Relaxed surfaces of PbGeS2 (P21/m)

Miller indices refer to the conventional cell with roughly a = 11.2 Å, b = 3.9 Å, c = 4.3 Å, beta = 95.0°. A slab's termination, or an adsorbate's site, needn't be the most stable one. Unless it was free, the lattice is the bulk crystal's, which may come from another functional.

A (100) slab (2 Ge, 2 Pb and 4 S atoms), relaxed in r2SCAN+rVV10:
8
Lattice="3.8723 0 0 0 4.3892 0 0 0 22.6893" pbc="T T F"
Pb 0.968 3.862 7.219
S 2.904 1.943 7.65
S 0.968 4.337 9.829
Ge 2.904 1.506 10.04
Ge 0.968 2.699 12.649
S 2.904 4.258 12.86
S 0.968 2.263 15.039
Pb 2.904 0.344 15.47
